Relaxed structures: Pm-3m MgAg(100) on Fm-3m TiC(100)

8 cells of MgAg(100) on 9 of TiC(100), with [01-1] along [011]; the film is strained by −1.3% and −1.3% in the plane and +2.1% along its normal. The learned potential PET-MAD placed the film on the substrate, for up to three pairs of terminations. DFT then relaxed up to 6 Å on each side of the interface, with the rest of the substrate held and the rest of the film rigid, and the same atoms of each slab alone.

The interface (32 Ag, 54 C, 32 Mg and 54 Ti atoms), relaxed in r2SCAN+rVV10:
172
Lattice="9.1767 0 0 0 9.1767 0 0 0 38.4" pbc="T T F"
C -0.001 0 6.85
C 3.058 0 6.85
C 6.117 0 6.85
C -0.001 3.059 6.85
C 3.058 3.059 6.85
C 6.117 3.059 6.85
C -0.001 6.118 6.85
C 3.058 6.118 6.85
C 6.117 6.118 6.85
Ti 1.528 1.53 6.951
Ti 4.587 1.53 6.951
Ti 7.646 1.53 6.951
Ti 1.528 4.589 6.951
Ti 4.587 4.589 6.951
Ti 7.646 4.589 6.951
Ti 1.528 7.648 6.951
Ti 4.587 7.648 6.951
Ti 7.646 7.648 6.951
Ti 3.058 0.002 9.04
Ti 6.117 0.002 9.04
Ti 9.176 0.002 9.04
C 1.528 1.529 9.024
C 4.587 1.529 9.024
C 7.645 1.529 9.024
Ti 3.058 3.061 9.04
Ti 6.117 3.061 9.04
Ti 9.176 3.061 9.04
C 1.528 4.588 9.024
C 4.587 4.588 9.024
C 7.645 4.588 9.024
Ti 3.058 6.12 9.04
Ti 6.117 6.12 9.04
Ti 9.176 6.12 9.04
C 1.528 7.647 9.024
C 4.587 7.647 9.024
C 7.645 7.647 9.024
C 0 -0.001 11.177
C 3.058 -0.001 11.177
C 6.117 -0.001 11.177
Ti 1.528 1.532 11.184
Ti 4.587 1.532 11.184
Ti 7.646 1.532 11.184
C 0 3.058 11.177
C 3.058 3.058 11.177
C 6.117 3.058 11.177
Ti 1.528 4.591 11.184
Ti 4.587 4.591 11.184
Ti 7.646 4.591 11.184
C 0 6.117 11.177
C 3.058 6.117 11.177
C 6.117 6.117 11.177
Ti 1.528 7.65 11.184
Ti 4.587 7.65 11.184
Ti 7.646 7.65 11.184
Ti -0.001 -0.001 13.328
Ti 3.055 -0.001 13.331
Ti 6.121 -0.001 13.331
Ti -0.001 3.055 13.33
Ti 3.057 3.058 13.327
Ti 6.118 3.058 13.327
C 4.588 4.589 13.346
Ti -0.001 6.121 13.331
Ti 3.058 6.119 13.327
Ti 6.118 6.118 13.327
C 1.527 1.528 13.355
C 4.588 1.53 13.359
C 7.648 1.528 13.355
C 1.529 4.588 13.359
C 7.646 4.588 13.359
C 1.528 7.648 13.356
C 4.588 7.646 13.359
C 7.647 7.648 13.356
Ti 1.53 1.528 15.475
Ti 4.588 1.52 15.462
Ti 7.645 1.528 15.475
C -0.001 3.058 15.524
C 3.058 3.058 15.516
C 6.118 3.058 15.517
Ti 1.519 4.587 15.462
Ti 4.588 4.586 15.456
Ti 7.656 4.587 15.462
C -0.001 6.115 15.526
C 3.058 6.117 15.518
C 6.117 6.116 15.518
Ti 1.529 7.644 15.477
Ti 7.646 7.644 15.477
Ti 4.588 7.656 15.463
C -0.001 9.174 15.543
C 3.059 9.175 15.524
C 6.116 9.175 15.524
Ti 3.067 3.067 17.544
Ti 6.108 3.067 17.545
Ti 3.071 6.105 17.542
Ti 6.104 6.104 17.542
Ti 3.043 -0.001 17.578
Ti 0 3.039 17.573
Ti -0.001 6.128 17.585
Ti -0.001 9.174 17.581
Ti 6.131 9.176 17.579
C 1.542 1.537 17.737
C 7.632 1.537 17.738
C 4.588 4.585 17.7
C 1.541 7.629 17.75
C 4.588 1.52 17.778
C 1.517 4.585 17.79
C 7.66 4.585 17.794
C 7.634 7.629 17.75
C 4.588 7.661 17.793
Mg 2.016 1.936 19.925
Mg 7.137 1.931 19.926
Mg 4.581 4.541 19.887
Mg 1.992 7.056 19.94
Mg 7.162 7.064 19.941
Mg 9.141 4.528 19.969
Mg 4.58 8.947 19.965
Mg 9.166 9.08 20.498
Ag 4.575 2.222 21.562
Ag 2.326 4.471 21.598
Ag 6.815 4.471 21.611
Ag 4.574 6.713 21.643
Ag 9.164 2.337 21.75
Ag 9.165 6.662 21.777
Ag 2.417 9.083 21.755
Ag 6.738 9.084 21.759
Mg 2.3 2.204 23.322
Mg 6.85 2.204 23.323
Mg 4.571 4.464 23.337
Mg 2.296 6.76 23.324
Mg 6.853 6.761 23.325
Mg 9.164 4.485 23.386
Mg 4.575 9.075 23.385
Mg 9.164 9.077 23.398
Ag 4.575 2.188 24.961
Ag 9.163 2.188 24.961
Ag 2.28 4.482 24.961
Ag 6.869 4.482 24.961
Ag 4.575 6.776 24.961
Ag 9.163 6.776 24.961
Ag 2.28 9.07 24.961
Ag 6.869 9.07 24.961
Mg 2.28 2.188 26.638
Mg 6.869 2.188 26.638
Mg 4.575 4.482 26.638
Mg 9.163 4.482 26.638
Mg 2.28 6.776 26.638
Mg 6.869 6.776 26.638
Mg 4.575 9.07 26.638
Mg 9.163 9.07 26.638
Ag 4.573 2.188 28.286
Ag 9.161 2.188 28.286
Ag 2.279 4.482 28.286
Ag 6.867 4.482 28.286
Ag 4.573 6.776 28.286
Ag 9.161 6.776 28.286
Ag 2.279 9.071 28.286
Ag 6.867 9.071 28.286
Mg 2.278 2.186 29.979
Mg 6.866 2.186 29.979
Mg 4.572 4.48 29.979
Mg 9.16 4.48 29.979
Mg 2.278 6.774 29.979
Mg 6.866 6.774 29.979
Mg 4.572 9.068 29.979
Mg 9.16 9.068 29.979
Ag 4.571 2.186 31.573
Ag 9.16 2.186 31.573
Ag 2.277 4.48 31.573
Ag 6.865 4.48 31.573
Ag 4.571 6.775 31.573
Ag 9.16 6.775 31.573
Ag 2.277 9.069 31.573
Ag 6.865 9.069 31.573

The strained slab of Pm-3m MgAg(100) alone (32 Ag and 32 Mg atoms), relaxed in r2SCAN+rVV10:
64
Lattice="9.1767 0 0 0 9.1767 0 0 0 25.6" pbc="T T F"
Mg 2.275 2.171 7.034
Mg 6.869 2.17 7.034
Mg 4.575 4.467 7.031
Mg 9.162 4.468 7.036
Mg 2.277 6.76 7.033
Mg 6.87 6.76 7.037
Mg 4.574 9.054 7.036
Mg 9.161 9.055 7.038
Ag 4.574 2.175 8.613
Ag 9.162 2.177 8.621
Ag 2.284 4.467 8.617
Ag 6.868 4.465 8.617
Ag 4.574 6.759 8.616
Ag 9.164 6.763 8.623
Ag 2.281 9.053 8.616
Ag 6.868 9.056 8.621
Mg 2.284 2.17 10.319
Mg 6.869 2.172 10.318
Mg 4.577 4.465 10.319
Mg 9.165 4.468 10.318
Mg 2.283 6.76 10.319
Mg 6.87 6.761 10.319
Mg 4.576 9.056 10.318
Mg 9.166 9.054 10.318
Ag 4.576 2.172 11.958
Ag 9.164 2.172 11.958
Ag 2.282 4.466 11.958
Ag 6.87 4.466 11.958
Ag 4.576 6.761 11.958
Ag 9.164 6.761 11.958
Ag 2.282 9.055 11.958
Ag 6.87 9.055 11.958
Mg 2.282 2.172 13.635
Mg 6.87 2.172 13.635
Mg 4.576 4.466 13.635
Mg 9.164 4.466 13.635
Mg 2.282 6.761 13.635
Mg 6.87 6.761 13.635
Mg 4.576 9.055 13.635
Mg 9.164 9.055 13.635
Ag 4.574 2.173 15.283
Ag 9.162 2.173 15.283
Ag 2.28 4.467 15.283
Ag 6.868 4.467 15.283
Ag 4.574 6.761 15.283
Ag 9.162 6.761 15.283
Ag 2.28 9.055 15.283
Ag 6.868 9.055 15.283
Mg 2.279 2.17 16.976
Mg 6.867 2.17 16.976
Mg 4.573 4.464 16.976
Mg 9.162 4.464 16.976
Mg 2.279 6.759 16.976
Mg 6.867 6.759 16.976
Mg 4.573 9.053 16.976
Mg 9.162 9.053 16.976
Ag 4.573 2.171 18.57
Ag 9.161 2.171 18.57
Ag 2.279 4.465 18.57
Ag 6.867 4.465 18.57
Ag 4.573 6.759 18.57
Ag 9.161 6.759 18.57
Ag 2.279 9.053 18.57
Ag 6.867 9.053 18.57

The interface (32 Ag, 54 C, 32 Mg and 54 Ti atoms), relaxed in r2SCAN+rVV10:
172
Lattice="9.1767 0 0 0 9.1767 0 0 0 38.4" pbc="T T F"
C -0.001 0 6.866
C 3.058 0 6.866
C 6.117 0 6.866
C -0.001 3.059 6.866
C 3.058 3.059 6.866
C 6.117 3.059 6.866
C -0.001 6.118 6.866
C 3.058 6.118 6.866
C 6.117 6.118 6.866
Ti 1.528 1.53 6.967
Ti 4.587 1.53 6.967
Ti 7.646 1.53 6.967
Ti 1.528 4.589 6.967
Ti 4.587 4.589 6.967
Ti 7.646 4.589 6.967
Ti 1.528 7.648 6.967
Ti 4.587 7.648 6.967
Ti 7.646 7.648 6.967
C 1.528 1.529 9.04
C 4.587 1.529 9.04
C 7.645 1.529 9.04
C 1.528 4.588 9.04
C 4.587 4.588 9.04
C 7.645 4.588 9.04
C 1.528 7.647 9.04
C 4.587 7.647 9.04
C 7.645 7.647 9.04
Ti 3.058 0.002 9.056
Ti 6.117 0.002 9.056
Ti 9.176 0.002 9.056
Ti 3.058 3.061 9.056
Ti 6.117 3.061 9.056
Ti 9.176 3.061 9.056
Ti 3.058 6.12 9.056
Ti 6.117 6.12 9.056
Ti 9.176 6.12 9.056
C 0 -0.001 11.193
C 3.058 -0.001 11.193
C 6.117 -0.001 11.193
Ti 1.528 1.532 11.201
Ti 4.587 1.532 11.201
Ti 7.646 1.532 11.201
C 0 3.058 11.193
C 3.058 3.058 11.193
C 6.117 3.058 11.193
Ti 1.528 4.591 11.201
Ti 4.587 4.591 11.201
Ti 7.646 4.591 11.201
C 0 6.117 11.193
C 3.058 6.117 11.193
C 6.117 6.117 11.193
Ti 1.528 7.65 11.201
Ti 4.587 7.65 11.201
Ti 7.646 7.65 11.201
Ti 0.001 0.001 13.345
Ti 3.056 0.001 13.345
Ti 6.117 3.062 13.345
Ti 6.117 6.117 13.345
Ti 6.117 0.001 13.35
C 1.529 1.529 13.364
C 4.588 1.53 13.372
C 7.646 1.53 13.372
Ti 0.001 3.062 13.352
Ti 3.056 3.062 13.352
C 1.529 4.589 13.37
C 4.588 4.589 13.364
C 7.645 4.589 13.364
Ti 0.001 6.117 13.352
Ti 3.056 6.117 13.353
C 1.529 7.649 13.364
C 4.588 7.649 13.373
C 7.646 7.649 13.372
C 3.067 0 15.528
C 9.168 0 15.526
Ti 1.529 1.54 15.489
Ti 4.594 1.524 15.484
Ti 7.64 1.524 15.483
C 3.059 3.058 15.538
C 6.117 3.051 15.526
C 9.174 3.058 15.538
Ti 1.529 4.589 15.509
Ti 4.577 4.589 15.49
Ti 7.656 4.589 15.489
C 3.06 6.12 15.539
C 6.117 6.127 15.528
C 9.174 6.12 15.538
Ti 1.529 7.637 15.491
Ti 4.593 7.654 15.484
Ti 7.641 7.654 15.484
C 6.117 0 15.551
Ti 0.009 0.001 17.566
Ti 3.05 0.001 17.569
Ti 3.062 3.053 17.615
Ti 6.117 3.069 17.565
Ti 9.17 3.054 17.613
Ti 3.063 6.123 17.617
Ti 6.117 6.11 17.569
Ti 9.17 6.122 17.615
Ti 6.116 -0.001 17.669
C 1.529 1.527 17.662
C 1.527 4.587 17.739
C 4.59 4.589 17.661
C 7.643 4.589 17.662
C 1.529 7.65 17.661
C 4.591 1.529 17.777
C 7.644 1.528 17.774
C 4.59 7.65 17.78
C 7.645 7.651 17.777
Ag 1.51 1.654 19.859
Ag 4.432 4.57 19.857
Ag 7.77 4.57 19.859
Ag 1.51 7.492 19.857
Mg 1.513 4.573 20.018
Ag 6.073 2.045 20.108
Ag 6.074 7.068 20.145
Ag 4.007 9.135 20.147
Ag 8.163 9.133 20.109
Mg 3.669 2.403 21.567
Mg 8.504 2.388 21.553
Mg 3.655 6.715 21.578
Mg 8.519 6.729 21.567
Mg 6.094 4.555 21.899
Mg 1.494 9.155 21.899
Mg 6.101 9.161 21.898
Ag 6.087 2.257 23.378
Ag 1.498 2.36 23.353
Ag 3.711 4.559 23.368
Ag 8.476 4.559 23.353
Ag 1.499 6.772 23.368
Ag 6.086 6.87 23.365
Ag 3.809 9.147 23.364
Ag 8.373 9.148 23.378
Mg 3.795 2.267 25.017
Mg 8.383 2.267 25.017
Mg 1.501 4.561 25.017
Mg 6.089 4.561 25.017
Mg 3.795 6.856 25.017
Mg 8.383 6.856 25.017
Mg 1.501 9.15 25.017
Mg 6.089 9.15 25.017
Ag 1.501 2.267 26.693
Ag 6.089 2.267 26.693
Ag 3.795 4.561 26.693
Ag 8.383 4.561 26.693
Ag 1.501 6.856 26.693
Ag 6.089 6.856 26.693
Ag 3.795 9.15 26.693
Ag 8.383 9.15 26.693
Mg 3.794 2.265 28.328
Mg 8.383 2.265 28.328
Mg 1.5 4.56 28.328
Mg 6.089 4.56 28.328
Mg 3.794 6.854 28.328
Mg 8.383 6.854 28.328
Mg 1.5 9.148 28.328
Mg 6.089 9.148 28.328
Ag 1.499 2.267 30.021
Ag 6.088 2.267 30.021
Ag 3.794 4.561 30.021
Ag 8.382 4.561 30.021
Ag 1.499 6.855 30.021
Ag 6.088 6.855 30.021
Ag 3.794 9.149 30.021
Ag 8.382 9.149 30.021
Mg 3.793 2.265 31.602
Mg 8.382 2.265 31.602
Mg 1.499 4.559 31.602
Mg 6.087 4.559 31.602
Mg 3.793 6.854 31.602
Mg 8.382 6.854 31.602
Mg 1.499 9.148 31.602
Mg 6.087 9.148 31.602

The strained slab of Pm-3m MgAg(100) alone (32 Ag and 32 Mg atoms), relaxed in r2SCAN+rVV10:
64
Lattice="9.1767 0 0 0 9.1767 0 0 0 25.6" pbc="T T F"
Ag 1.497 2.263 7.054
Ag 6.085 2.263 7.054
Ag 3.791 4.557 7.054
Ag 8.379 4.557 7.054
Ag 1.497 6.851 7.054
Ag 6.085 6.851 7.054
Ag 3.791 9.146 7.054
Ag 8.379 9.146 7.054
Mg 3.791 2.263 8.63
Mg 8.379 2.263 8.63
Mg 1.497 4.557 8.63
Mg 6.085 4.557 8.63
Mg 3.791 6.851 8.63
Mg 8.379 6.851 8.63
Mg 1.497 9.146 8.63
Mg 6.085 9.146 8.63
Ag 1.497 2.263 10.357
Ag 6.085 2.263 10.357
Ag 3.791 4.558 10.357
Ag 8.38 4.558 10.357
Ag 1.497 6.852 10.357
Ag 6.085 6.852 10.357
Ag 3.791 9.146 10.357
Ag 8.38 9.146 10.357
Mg 3.792 2.264 11.974
Mg 8.38 2.264 11.974
Mg 1.498 4.558 11.974
Mg 6.086 4.558 11.974
Mg 3.792 6.852 11.974
Mg 8.38 6.852 11.974
Mg 1.498 9.146 11.974
Mg 6.086 9.146 11.974
Ag 1.498 2.264 13.651
Ag 6.086 2.264 13.651
Ag 3.792 4.558 13.651
Ag 8.38 4.558 13.651
Ag 1.498 6.852 13.651
Ag 6.086 6.852 13.651
Ag 3.792 9.146 13.651
Ag 8.38 9.146 13.651
Mg 3.791 2.262 15.286
Mg 8.38 2.262 15.286
Mg 1.497 4.556 15.286
Mg 6.085 4.556 15.286
Mg 3.791 6.85 15.286
Mg 8.38 6.85 15.286
Mg 1.497 9.144 15.286
Mg 6.085 9.144 15.286
Ag 1.496 2.263 16.979
Ag 6.084 2.263 16.979
Ag 3.79 4.557 16.979
Ag 8.379 4.557 16.979
Ag 1.496 6.851 16.979
Ag 6.084 6.851 16.979
Ag 3.79 9.145 16.979
Ag 8.379 9.145 16.979
Mg 3.79 2.261 18.56
Mg 8.378 2.261 18.56
Mg 1.496 4.556 18.56
Mg 6.084 4.556 18.56
Mg 3.79 6.85 18.56
Mg 8.378 6.85 18.56
Mg 1.496 9.144 18.56
Mg 6.084 9.144 18.56
